Relaxed point defects in Co5Al3Ge2 (R-3m)

Each is one defect in a periodic cell, named by the atoms that it adds and removes. Nearby atoms may have rearranged, and its site needn't be the most stable one. Unless it was free, the lattice is the bulk crystal's, which may come from another functional.

One Co vacancy (Al21Co34Ge14, net moment 20.9 μB), relaxed in r2SCAN:
69
Lattice="-2.0142 -5.8144 8.2221 -6.0425 -1.1629 -8.2221 4.0284 -4.6515 -8.2221" pbc="T T T"
Al -2.014 -5.814 -13.967
Co -2.014 -5.814 -11.516
Al -2.014 -8.133 -10.745
Al -4.022 -4.655 -10.745
Al -0.006 -4.655 -10.745
Co -4.027 -6.986 -9.777
Co 0.007 -6.972 -9.777
Co -2.022 -3.485 -9.777
Ge -4.031 -9.331 -9.114
Ge -2.014 -5.814 -9.138
Ge 2.04 -5.802 -9.114
Ge -4.052 -2.31 -9.114
Co -2.024 -8.153 -8.223
Co 0.016 -4.654 -8.223
Co -4.034 -4.636 -8.223
Ge -4.032 -6.967 -7.321
Ge -0.007 -6.985 -7.321
Ge -2.004 -3.491 -7.321
Co -4.033 -9.283 -6.667
Co -2.014 -5.814 -6.674
Co 1.999 -5.829 -6.667
Co -4.009 -2.332 -6.667
Al -2.009 -8.139 -5.707
Al -4.029 -4.657 -5.707
Al -0.004 -4.648 -5.707
Co -2.027 -10.472 -4.965
Co -6.042 -3.475 -4.965
Co 2.026 -3.496 -4.965
Co -4.028 -6.981 -4.944
Co 0.003 -6.975 -4.944
Co -2.018 -3.487 -4.944
Al -4.032 -9.301 -4.107
Al -0.003 -9.305 -4.115
Al -6.043 -5.811 -4.115
Al -2.014 -5.814 -4.111
Al 2.014 -5.818 -4.107
Al -4.025 -2.324 -4.107
Al 0.003 -2.328 -4.115
Co 2.013 -8.154 -3.257
Co -6.054 -8.132 -3.257
Co -2.011 -8.142 -3.278
Co -4.031 -4.654 -3.278
Co 0 -4.648 -3.278
Co -2.002 -1.157 -3.257
Al -4.025 -6.981 -2.515
Al 0.001 -6.972 -2.515
Al -2.019 -3.49 -2.515
Co -0.02 -9.297 -1.555
Co -6.027 -5.8 -1.555
Co 0.005 -2.346 -1.555
Co -2.014 -5.814 -1.548
Ge -2.025 -8.138 -0.901
Ge 0.003 -4.662 -0.901
Ge -4.021 -4.644 -0.901
Co -4.044 -6.975 0.001
Co 0.006 -6.992 0.001
Co -2.004 -3.476 0.001
Ge 0.023 -9.319 0.892
Ge -6.068 -5.827 0.892
Ge -2.014 -5.814 0.916
Ge 0.002 -2.298 0.892
Co -2.006 -8.144 1.555
Co -4.035 -4.657 1.555
Co -0.001 -4.643 1.555
Al -4.022 -6.974 2.522
Al -0.006 -6.974 2.522
Al -2.014 -3.496 2.522
Co -2.014 -5.814 3.294
Al -2.014 -5.814 5.745
